Relaxed structures: P63/mmc Mg(0001) on Pm-3m PrB6(111)

13 cells of Mg(0001) on 4 of PrB6(111), with [2-750] along [10-1]; the film is strained by +3.2% and +3.2% in the plane and −1.5% along its normal. The learned potential PET-MAD placed the film on the substrate, for up to three pairs of terminations. DFT then relaxed up to 6 Å on each side of the interface, with the rest of the substrate held and the rest of the film rigid, and the same atoms of each slab alone.

The interface (B120Mg65Pr20), relaxed in r2SCAN+rVV10:
205
Lattice="11.6958 0 0 -5.8479 10.1288 0 0 0 35.84" pbc="T T F"
B 0.807 0.465 6.559
B 5.043 0.464 6.565
B 6.655 0.465 6.559
B 10.891 0.464 6.565
B 2.927 4.136 6.561
B 8.775 4.136 6.561
B -2.117 5.529 6.559
B 2.119 5.528 6.565
B 3.731 5.529 6.559
B 7.967 5.528 6.565
B 0.003 9.2 6.561
B 5.851 9.2 6.561
Pr -0.007 3.375 6.971
Pr 5.841 3.375 6.971
Pr -2.931 8.44 6.971
Pr 2.917 8.44 6.971
B 2.065 1.194 7.298
B 3.784 1.193 7.298
B 7.913 1.194 7.298
B 9.632 1.193 7.298
B 2.924 2.679 7.293
B 8.772 2.679 7.293
B -0.859 6.258 7.298
B 0.861 6.257 7.298
B 4.989 6.258 7.298
B 6.708 6.257 7.298
B 0 7.743 7.293
B 5.848 7.743 7.293
B 2.924 0.69 8.779
B 8.771 0.69 8.779
B 2.056 2.191 8.776
B 3.789 2.19 8.778
B 7.904 2.191 8.776
B 9.637 2.19 8.778
B 0 5.754 8.779
B 5.847 5.754 8.779
B -0.868 7.255 8.776
B 0.865 7.254 8.778
B 4.98 7.255 8.776
B 6.713 7.254 8.778
Pr -2.922 5.059 9.335
Pr 2.926 5.059 9.335
Pr -5.846 10.124 9.335
Pr 0.002 10.124 9.335
B -0.88 2.871 9.754
B 0.877 2.871 9.753
B 4.968 2.871 9.754
B 6.725 2.871 9.753
B -0.003 4.393 9.755
B 5.845 4.393 9.755
B -3.804 7.936 9.754
B -2.047 7.936 9.753
B 2.044 7.936 9.754
B 3.801 7.936 9.753
B -2.927 9.458 9.755
B 2.921 9.458 9.755
B 0.001 2.368 11.196
B 5.848 2.368 11.196
B -0.875 3.882 11.196
B 0.873 3.881 11.195
B 4.973 3.882 11.196
B 6.721 3.881 11.195
B -2.923 7.433 11.196
B 2.925 7.433 11.196
B -3.799 8.946 11.196
B -2.051 8.946 11.195
B 2.049 8.946 11.196
B 3.797 8.946 11.195
Pr 2.924 1.688 11.709
Pr 8.772 1.688 11.709
Pr 0 6.753 11.709
Pr 5.848 6.753 11.709
B -0.002 1.016 12.159
B 5.844 1.013 12.163
B -2.043 4.558 12.164
B 2.045 4.563 12.161
B 3.802 4.563 12.163
B 7.897 4.555 12.163
B -2.917 6.077 12.16
B 2.921 6.083 12.165
B -4.97 9.625 12.16
B -0.879 9.617 12.164
B 0.873 9.62 12.162
B 4.971 9.62 12.159
B 0.872 0.511 13.589
B 4.959 0.506 13.592
B 6.725 0.502 13.589
B 10.818 0.501 13.585
B 8.779 4.042 13.596
B 2.922 4.054 13.588
B -2.043 5.576 13.6
B 2.04 5.569 13.596
B 3.808 5.581 13.595
B 7.897 5.574 13.583
B 0.006 9.11 13.6
B 5.853 9.121 13.589
Pr -0.015 3.39 14.231
Pr 5.852 3.373 14.179
Pr -2.896 8.447 14.218
Pr 2.924 8.421 14.232
B 2.025 1.19 14.567
B 3.776 1.183 14.559
B 7.903 1.156 14.554
B 9.654 1.156 14.567
B 2.897 2.707 14.554
B 8.782 2.676 14.56
B 0.869 6.226 14.582
B -0.884 6.264 14.58
B 4.986 6.269 14.562
B 6.746 6.27 14.552
B 0.019 7.762 14.58
B 5.865 7.783 14.568
B 8.773 0.617 16.011
B 2.899 0.686 16.019
B 2.007 2.223 16.014
B 3.788 2.211 15.991
B 7.892 2.163 15.994
B 9.658 2.157 16.017
B -0.026 5.733 16.044
B 5.884 5.746 15.988
B 0.901 7.228 16.041
B -0.858 7.282 16.045
B 5.003 7.277 16.023
B 6.781 7.282 16.009
Pr -0.003 0.011 16.332
Pr 5.836 0.043 16.313
Pr 2.966 5.048 16.314
Pr 8.735 5.04 16.31
B 4.993 2.912 16.885
B 6.683 2.861 16.887
B -0.095 4.332 16.937
B 5.885 4.35 16.879
B 2.148 7.87 16.931
B -2.037 8.041 16.936
B -0.899 2.863 17.01
B 0.836 2.903 17.049
B 3.822 7.908 17.02
B -3.741 7.954 17.044
B 2.919 9.391 17.046
B -2.904 9.473 17.008
Mg 8.395 1.422 18.366
Mg 2.896 2.154 18.367
Mg 6.255 6.563 18.358
Mg 5.848 3.386 19.079
Mg 0.912 4.807 19.093
Mg -2.137 6.953 19.102
Mg 1.235 8.488 19.097
Mg -0.091 1.77 19.165
Mg -2.021 3.99 19.222
Mg 3.411 6.364 19.219
Mg 4.362 9.161 19.161
Mg -4.266 9.324 19.161
Mg -1.372 9.886 19.238
Mg 6.284 1.47 21.464
Mg 3.978 3.966 21.472
Mg 7.299 4.7 21.458
Mg 3.036 0.886 21.579
Mg 9.42 2.205 21.589
Mg 5.076 7.067 21.582
Mg -0.001 0.002 21.72
Mg 0.855 3.139 21.663
Mg -1.272 5.451 21.677
Mg 1.777 6.31 21.679
Mg -3.548 7.835 21.66
Mg -0.478 8.517 21.687
Mg 2.702 9.304 21.668
Mg 4.95 0.262 24.151
Mg 8.098 1.041 24.151
Mg -0.449 1.82 24.151
Mg 2.7 2.6 24.151
Mg 5.849 3.379 24.151
Mg 8.998 4.158 24.151
Mg 0.451 4.937 24.151
Mg 3.6 5.716 24.151
Mg 6.749 6.495 24.151
Mg -1.798 7.274 24.151
Mg 1.351 8.054 24.151
Mg 4.5 8.833 24.151
Mg -4.047 9.612 24.151
Mg 3.151 0.776 26.727
Mg 6.3 1.555 26.727
Mg 9.449 2.334 26.727
Mg 0.902 3.114 26.727
Mg 4.051 3.893 26.727
Mg 7.2 4.672 26.727
Mg -1.347 5.451 26.727
Mg 1.802 6.23 26.727
Mg 4.951 7.009 26.727
Mg -3.596 7.788 26.727
Mg -0.447 8.568 26.727
Mg 2.701 9.347 26.727
Mg -5.845 10.126 26.727
Mg 4.951 0.261 29.304
Mg 8.1 1.04 29.304
Mg -0.447 1.819 29.304
Mg 2.702 2.598 29.304
Mg 5.851 3.377 29.304
Mg 8.999 4.157 29.304
Mg 0.452 4.936 29.304
Mg 3.601 5.715 29.304
Mg 6.75 6.494 29.304
Mg -1.797 7.273 29.304
Mg 1.352 8.052 29.304
Mg 4.501 8.831 29.304
Mg -4.046 9.611 29.304

The strained slab of P63/mmc Mg(0001) alone (Mg65), relaxed in r2SCAN+rVV10:
65
Lattice="11.6958 0 0 -5.8479 10.1288 0 0 0 24" pbc="T T F"
Mg 4.951 0.259 6.865
Mg 8.098 1.037 6.864
Mg -0.447 1.814 6.863
Mg 2.702 2.597 6.864
Mg 5.85 3.373 6.864
Mg 8.999 4.153 6.865
Mg 0.453 4.934 6.864
Mg 3.602 5.711 6.866
Mg 6.75 6.491 6.865
Mg -1.798 7.271 6.865
Mg 1.352 8.048 6.865
Mg 4.503 8.829 6.865
Mg -4.046 9.609 6.864
Mg 3.15 0.779 9.432
Mg 6.301 1.558 9.433
Mg 9.449 2.335 9.433
Mg 0.902 3.116 9.431
Mg 4.051 3.893 9.433
Mg 7.2 4.674 9.432
Mg -1.348 5.454 9.433
Mg 1.8 6.232 9.434
Mg 4.949 7.012 9.432
Mg -3.598 7.793 9.433
Mg -0.449 8.571 9.433
Mg 2.699 9.349 9.432
Mg -5.846 10.127 9.435
Mg 4.951 0.258 11.984
Mg 8.1 1.037 11.984
Mg -0.447 1.816 11.984
Mg 2.701 2.595 11.984
Mg 5.85 3.374 11.984
Mg 8.999 4.153 11.984
Mg 0.452 4.932 11.984
Mg 3.601 5.712 11.984
Mg 6.75 6.491 11.984
Mg -1.797 7.27 11.984
Mg 1.352 8.049 11.984
Mg 4.501 8.828 11.984
Mg -4.046 9.607 11.984
Mg 3.152 0.772 14.56
Mg 6.301 1.551 14.56
Mg 9.45 2.33 14.56
Mg 0.903 3.109 14.56
Mg 4.052 3.888 14.56
Mg 7.201 4.667 14.56
Mg -1.346 5.446 14.56
Mg 1.803 6.226 14.56
Mg 4.952 7.005 14.56
Mg -3.595 7.784 14.56
Mg -0.446 8.563 14.56
Mg 2.703 9.342 14.56
Mg -5.844 10.121 14.56
Mg 4.952 0.256 17.137
Mg 8.101 1.035 17.137
Mg -0.446 1.814 17.137
Mg 2.703 2.594 17.137
Mg 5.852 3.373 17.137
Mg 9.001 4.152 17.137
Mg 0.454 4.931 17.137
Mg 3.602 5.71 17.137
Mg 6.751 6.489 17.137
Mg -1.796 7.269 17.137
Mg 1.353 8.048 17.137
Mg 4.502 8.827 17.137
Mg -4.045 9.606 17.137
